Orthorhombic Cs2Na2PoTe from first principles

Cs2Na2PoTe was built from CsNaPo (P4/nmm; itself a constructed crystal) by replacing 50% of the Po by Te in an ordered pattern.

How was it computed?
We optimised the atoms and lattice with plane-wave HSE06 in our DFT code, keeping the symmetry. We then ran r2SCAN+SOC (our DFT code) on the result. For comparison we relaxed it with r2SCAN (our DFT code).

Computing times, on virtual CPUs of a shared AMD EPYC server
Method | k-points | One run
HSE06 (our DFT code) | 2×2×2 | 95 s on 2 CPUs
r2SCAN (our DFT code) | 4×4×4 | 92 s on 2 CPUs
r2SCAN+SOC (our DFT code) | 4×4×4 | 4.7 min on 6 CPUs
SCAN+rVV10 (VASP) | 4×4×4 | not given
B1WC (VASP) | 2×2×2 | not given
One run is the wall time to compute the 12-atom cell from scratch, at fixed geometry with those k-points, plus any analysis of its bands, orbitals and charges, which differs between methods. Semilocal runs correct the energies, forces and stresses of HSE06 (our DFT code) for a coarse k-mesh, and a single run's time leaves them out.

Spin-orbit coupling splits the 6p bands of Po by 2 eV or more, so the gaps, masses and densities of states of a method without it are rough. The HSE06 k-mesh is coarse, which can put its gap about 0.05 eV off.

What does the calculation predict?
Property | HSE06 | r2SCAN | r2SCAN+SOC
Band gap (eV) | 2.40 | 2.22 | 1.72
Formation energy (eV/atom) | −1.092 | −1.174 | n/a
Volume per atom (Å³) | 42.07 | 42.04 | n/a
Harmonic-mean electron mass (m_e) | n/a | 0.227 | n/a
Harmonic-mean hole mass (m_e) | n/a | 0.91 | n/a

In HSE06 the gap is indirect.

What is known of its stability?
At 0 K, HSE06 finds no imaginary vibration at the zone centre.

Where are the atoms?
The crystal is orthorhombic (Imma). Its primitive cell in extended XYZ format, in Å:
12
Lattice="-5.3864 5.3864 0 -5.3903 -5.3903 0 5.3884 0.002 8.6941" pbc="T T T"
Na -0.027 -0.027 0
Na -5.361 0.025 0
Na -2.668 -2.668 0
Na -2.721 2.666 0
Cs -8.083 -0.003 2.986
Cs -2.694 -0.001 2.956
Cs 0.001 2.694 5.738
Cs -0.001 -2.694 5.708
Te 2.694 0.001 6.966
Te -5.387 2.692 1.728
Po -2.694 -0.001 6.926
Po -5.389 -2.696 1.768